Relaxed structures: Pbam Bi2Al4O9(100) on P63/mmc MoSe2(0001)

2 cells of Bi2Al4O9(100) on 10 of MoSe2(0001), with [001] along [1-100]; the film is strained by +2.1% and +1.0% in the plane and −1.2% along its normal. The learned potential PET-MAD placed the film on the substrate, for up to three pairs of terminations. DFT then relaxed up to 6 Å on each side of the interface, with the rest of the substrate held and the rest of the film rigid, and the same atoms of each slab alone.

The interface (40 Al, 20 Bi, 40 Mo, 90 O and 80 Se atoms), relaxed in r2SCAN+rVV10:
270
Lattice="0 5.733 0 -16.5498 0 0 0 0 60.48" pbc="T T F"
Se -14.89 0.955 7.097
Se -11.58 0.955 7.097
Se -8.27 0.955 7.097
Se -4.96 0.955 7.097
Se -1.65 0.955 7.097
Se -16.545 3.822 7.097
Se -13.235 3.822 7.097
Se -9.925 3.822 7.097
Se -6.615 3.822 7.097
Se -3.305 3.822 7.097
Mo -16.547 1.91 8.752
Mo -13.237 1.91 8.752
Mo -9.927 1.91 8.752
Mo -6.617 1.91 8.752
Mo -3.307 1.91 8.752
Mo -14.892 4.777 8.752
Mo -11.582 4.777 8.752
Mo -8.272 4.777 8.752
Mo -4.962 4.777 8.752
Mo -1.652 4.777 8.752
Se -14.892 0.954 10.4
Se -11.582 0.954 10.4
Se -8.273 0.954 10.4
Se -4.963 0.954 10.4
Se -1.653 0.954 10.4
Se -16.547 3.821 10.4
Se -13.237 3.821 10.4
Se -9.928 3.821 10.4
Se -6.617 3.821 10.4
Se -3.308 3.821 10.4
Se -13.24 1.911 13.685
Se -9.93 1.911 13.685
Se -6.62 1.911 13.685
Se -3.31 1.911 13.685
Se 0 1.911 13.685
Se -14.895 4.777 13.685
Se -11.585 4.777 13.685
Se -8.275 4.777 13.685
Se -4.965 4.777 13.685
Se -1.655 4.777 13.685
Mo -14.895 0.956 15.345
Mo -11.585 0.956 15.345
Mo -8.275 0.956 15.345
Mo -4.965 0.956 15.345
Mo -1.655 0.956 15.345
Mo -13.24 3.822 15.345
Mo -9.93 3.822 15.345
Mo -6.62 3.822 15.345
Mo -3.31 3.822 15.345
Mo 0 3.822 15.345
Se -13.24 1.911 17.004
Se -9.93 1.911 17.004
Se -6.62 1.911 17.004
Se -3.31 1.911 17.004
Se 0 1.911 17.004
Se -14.895 4.777 17.004
Se -11.585 4.777 17.004
Se -8.275 4.777 17.004
Se -4.965 4.777 17.004
Se -1.655 4.777 17.004
Se -14.895 0.956 20.248
Se -11.585 0.956 20.248
Se -8.275 0.956 20.248
Se -4.965 0.956 20.248
Se -1.655 0.956 20.248
Se -13.24 3.822 20.248
Se -9.93 3.822 20.248
Se -6.62 3.822 20.248
Se -3.31 3.822 20.248
Se 0 3.822 20.248
Mo -13.24 1.911 21.907
Mo -9.93 1.911 21.907
Mo -6.62 1.911 21.907
Mo -3.31 1.911 21.907
Mo 0 1.911 21.907
Mo -14.895 4.777 21.907
Mo -11.585 4.777 21.907
Mo -8.275 4.777 21.907
Mo -4.965 4.777 21.907
Mo -1.655 4.777 21.907
Se -14.895 0.956 23.567
Se -11.585 0.956 23.567
Se -8.275 0.956 23.567
Se -4.965 0.956 23.567
Se -1.655 0.956 23.567
Se -13.24 3.822 23.567
Se -9.93 3.822 23.567
Se -6.62 3.822 23.567
Se -3.31 3.822 23.567
Se 0 3.822 23.567
Se -13.233 1.931 26.817
Se -9.931 1.92 26.824
Se -6.622 1.917 26.827
Se -3.311 1.922 26.823
Se -0.01 1.932 26.817
Se -14.896 4.798 26.819
Se -11.581 4.789 26.824
Se -8.276 4.777 26.829
Se -4.967 4.78 26.828
Se -1.662 4.793 26.824
Mo -14.896 0.989 28.465
Mo -11.583 0.965 28.48
Mo -8.284 0.957 28.478
Mo -4.959 0.961 28.478
Mo -1.66 0.969 28.482
Mo -13.237 3.84 28.478
Mo -9.934 3.827 28.486
Mo -6.62 3.828 28.489
Mo -3.308 3.828 28.485
Mo -0.007 3.841 28.476
Se -13.236 1.924 30.129
Se -9.933 1.916 30.143
Se -6.624 1.896 30.119
Se -3.311 1.919 30.147
Se -0.003 1.93 30.132
Se -14.899 4.822 30.106
Se -11.588 4.79 30.145
Se -8.282 4.783 30.144
Se -4.957 4.789 30.14
Se -1.656 4.792 30.143
Bi -14.653 3.387 33.288
Bi -6.37 3.465 33.288
O -12.933 3.486 34.441
O -4.648 3.485 34.441
O -15.593 4.812 34.365
O -7.338 4.799 34.452
O -4.592 0.523 34.649
O -12.865 0.54 34.658
O -6.852 2.022 34.703
O -15.142 2.019 34.765
Al -15.782 0.492 35.34
Al -7.506 0.53 35.346
Al -4.945 1.984 35.545
Al -13.208 1.997 35.558
Al -13.125 4.887 35.679
Al -4.849 4.88 35.683
O -9.088 0.743 35.961
O -0.817 0.681 35.951
O -14.479 0.311 36.654
O -6.192 0.37 36.654
O -11.748 1.904 36.713
O -3.472 1.897 36.699
O -13.893 3.377 36.724
O -5.626 3.388 36.714
O -11.648 4.864 36.722
O -3.381 4.858 36.732
Al -2.297 0.55 36.845
Al -10.57 0.562 36.847
Bi -16.135 3.344 37.011
Bi -7.867 3.344 37.007
Bi -12.006 3.373 38.244
Bi -3.733 3.356 38.238
Al -14.816 0.442 38.43
Al -6.54 0.455 38.43
O -9.836 3.337 38.412
O -1.56 3.334 38.411
O -10.012 0.48 38.51
O -1.736 0.481 38.509
O -15.846 1.898 38.572
O -7.573 1.907 38.583
O -15.864 4.749 38.645
O -7.59 4.76 38.63
O -13.454 0.472 39.53
O -5.179 0.472 39.53
Al -9.319 1.847 39.532
Al -1.044 1.847 39.532
Al -9.312 4.834 39.529
Al -1.037 4.834 39.529
O -11.03 1.906 40.476
O -2.755 1.906 40.476
O -11.017 4.79 40.484
O -2.742 4.79 40.484
Al -12.11 0.48 40.643
O -8.607 0.47 40.582
Al -3.835 0.48 40.643
O -0.332 0.47 40.582
O -8.763 3.332 40.634
O -0.488 3.332 40.634
Bi -14.87 3.354 40.793
Bi -6.595 3.354 40.793
Bi -10.733 3.351 42.07
Bi -2.458 3.351 42.07
Al -16.247 0.481 42.22
Al -7.972 0.481 42.22
O -12.901 3.332 42.229
O -4.626 3.332 42.229
O -12.745 0.471 42.281
O -4.47 0.471 42.281
O -15.165 1.906 42.384
O -6.89 1.906 42.384
O -15.155 4.792 42.38
O -6.88 4.792 42.38
O -9.317 0.477 43.332
O -1.042 0.477 43.332
Al -13.457 1.848 43.33
Al -5.182 1.848 43.33
Al -13.45 4.835 43.334
Al -5.175 4.835 43.334
O -11.753 1.892 44.286
O -3.478 1.892 44.286
O -11.742 4.777 44.283
O -3.467 4.777 44.283
O -14.163 0.478 44.381
Al -10.66 0.47 44.445
O -5.888 0.478 44.381
Al -2.385 0.47 44.445
O -14.007 3.349 44.436
O -5.732 3.349 44.436
Bi -16.173 3.331 44.592
Bi -7.898 3.331 44.592
Bi -12.037 3.329 45.874
Bi -3.762 3.329 45.874
Al -14.798 0.47 46.018
Al -6.523 0.47 46.018
O -9.869 3.348 46.029
O -1.594 3.348 46.029
O -10.023 0.478 46.082
O -1.748 0.478 46.082
O -15.89 1.892 46.179
O -7.615 1.892 46.179
O -15.879 4.777 46.184
O -7.604 4.777 46.184
O -13.454 0.472 47.132
O -5.179 0.472 47.132
Al -9.319 1.847 47.134
Al -1.044 1.847 47.134
Al -9.312 4.834 47.131
Al -1.037 4.834 47.131
O -11.049 1.911 48.063
O -2.775 1.911 48.063
O -11.046 4.771 48.064
O -2.772 4.771 48.064
Al -12.097 0.473 48.23
O -8.617 0.473 48.158
Al -3.822 0.473 48.23
O -0.342 0.473 48.158
O -8.793 3.339 48.24
O -0.518 3.339 48.24
Bi -14.898 3.34 48.413
Bi -6.623 3.34 48.413
Bi -10.763 3.343 49.658
Bi -2.488 3.343 49.658
Al -16.329 0.471 49.825
Al -8.055 0.471 49.825
O -15.206 1.863 49.938
O -6.931 1.863 49.938
O -12.999 3.338 49.946
O -4.724 3.338 49.946
O -15.199 4.817 49.936
O -6.924 4.817 49.936
O -12.467 0.474 49.994
O -4.193 0.474 49.994
O -9.536 0.458 50.731
O -1.261 0.458 50.731
Al -13.732 1.887 51.033
Al -5.457 1.887 51.033
Al -13.726 4.792 51.037
Al -5.451 4.792 51.037
Al -11.142 0.47 51.303
Al -2.867 0.47 51.303
O -14.072 0.473 51.996
O -5.797 0.473 51.996
O -11.619 1.954 52.059
O -3.344 1.954 52.059
O -11.64 4.724 52.056
O -3.365 4.724 52.056
O -14.016 3.336 52.201
O -5.741 3.336 52.201
Bi -12.329 3.333 53.386
Bi -4.054 3.333 53.386

The strained slab of Pbam Bi2Al4O9(100) alone (40 Al, 20 Bi and 90 O atoms), relaxed in r2SCAN+rVV10:
150
Lattice="0 5.733 0 -16.5498 0 0 0 0 33.6" pbc="T T F"
Bi -14.636 3.416 6.746
Bi -6.361 3.416 6.746
O -15.582 4.81 7.848
O -7.307 4.81 7.849
O -12.931 3.492 7.912
O -4.656 3.492 7.912
O -12.861 0.537 8.137
O -4.586 0.537 8.137
O -15.137 2.022 8.192
O -6.862 2.021 8.191
Al -15.776 0.505 8.801
Al -7.501 0.505 8.801
Al -13.198 2 9.023
Al -4.923 2 9.023
Al -13.129 4.888 9.159
Al -4.854 4.888 9.158
O -9.084 0.692 9.42
O -0.809 0.692 9.42
O -14.482 0.32 10.122
O -6.207 0.319 10.123
O -11.736 1.902 10.178
O -3.461 1.902 10.177
O -13.893 3.37 10.193
O -5.619 3.371 10.192
O -11.655 4.86 10.204
O -3.381 4.86 10.204
Al -10.565 0.55 10.314
Al -2.29 0.549 10.314
Bi -16.134 3.34 10.482
Bi -7.859 3.34 10.482
Bi -12.002 3.361 11.715
Bi -3.727 3.361 11.715
Al -14.815 0.44 11.899
Al -6.54 0.44 11.9
O -9.832 3.33 11.882
O -1.557 3.33 11.882
O -10.006 0.475 11.978
O -1.731 0.475 11.978
O -15.845 1.895 12.045
O -7.571 1.895 12.045
O -15.862 4.745 12.112
O -7.587 4.745 12.112
O -13.452 0.466 13
O -5.177 0.466 13
Al -9.317 1.84 13.003
Al -1.042 1.84 13.003
Al -9.31 4.827 12.999
Al -1.035 4.827 12.999
O -11.028 1.899 13.947
O -2.753 1.899 13.947
O -11.015 4.784 13.954
O -2.74 4.784 13.954
Al -12.108 0.474 14.113
O -8.605 0.463 14.052
Al -3.833 0.474 14.113
O -0.33 0.463 14.052
O -8.761 3.326 14.104
O -0.486 3.326 14.104
Bi -14.868 3.348 14.264
Bi -6.593 3.348 14.264
Bi -10.731 3.345 15.54
Bi -2.456 3.345 15.54
Al -16.245 0.475 15.69
Al -7.97 0.475 15.69
O -12.899 3.325 15.699
O -4.624 3.325 15.699
O -12.743 0.464 15.751
O -4.468 0.464 15.751
O -15.163 1.899 15.854
O -6.888 1.899 15.854
O -15.153 4.785 15.85
O -6.878 4.785 15.85
O -9.315 0.471 16.802
O -1.04 0.471 16.802
Al -13.455 1.841 16.801
Al -5.18 1.841 16.801
Al -13.448 4.828 16.804
Al -5.173 4.828 16.804
O -11.752 1.886 17.756
O -3.477 1.886 17.756
O -11.741 4.77 17.753
O -3.466 4.77 17.753
O -14.161 0.472 17.851
Al -10.659 0.464 17.916
O -5.886 0.472 17.851
Al -2.384 0.464 17.916
O -14.005 3.343 17.906
O -5.73 3.343 17.906
Bi -16.171 3.325 18.063
Bi -7.896 3.325 18.063
Bi -12.035 3.322 19.344
Bi -3.76 3.322 19.344
Al -14.796 0.463 19.488
Al -6.521 0.463 19.488
O -9.867 3.341 19.499
O -1.592 3.341 19.499
O -10.021 0.471 19.552
O -1.746 0.471 19.552
O -15.888 1.885 19.65
O -7.613 1.885 19.65
O -15.877 4.771 19.654
O -7.602 4.771 19.654
O -13.452 0.466 20.602
O -5.177 0.466 20.602
Al -9.317 1.84 20.604
Al -1.042 1.84 20.604
Al -9.31 4.827 20.601
Al -1.035 4.827 20.601
O -11.047 1.905 21.533
O -2.773 1.905 21.533
O -11.044 4.764 21.534
O -2.77 4.764 21.534
O -8.615 0.467 21.629
O -0.34 0.467 21.629
Al -12.095 0.467 21.7
Al -3.82 0.467 21.7
O -8.791 3.332 21.711
O -0.516 3.332 21.711
Bi -14.896 3.333 21.884
Bi -6.622 3.333 21.884
Bi -10.761 3.337 23.128
Bi -2.486 3.337 23.128
Al -16.328 0.465 23.296
Al -8.053 0.465 23.296
O -15.204 1.857 23.408
O -6.929 1.857 23.408
O -12.997 3.331 23.416
O -4.722 3.331 23.416
O -15.197 4.81 23.406
O -6.922 4.81 23.406
O -12.466 0.467 23.464
O -4.191 0.467 23.464
O -9.534 0.452 24.201
O -1.259 0.452 24.201
Al -13.73 1.88 24.503
Al -5.455 1.88 24.503
Al -13.724 4.785 24.507
Al -5.449 4.785 24.507
Al -11.14 0.464 24.773
Al -2.865 0.464 24.773
O -14.07 0.467 25.467
O -5.795 0.467 25.467
O -11.617 1.948 25.529
O -3.342 1.948 25.529
O -11.638 4.717 25.527
O -3.363 4.717 25.527
O -14.014 3.33 25.671
O -5.739 3.33 25.671
Bi -12.327 3.327 26.856
Bi -4.052 3.327 26.856
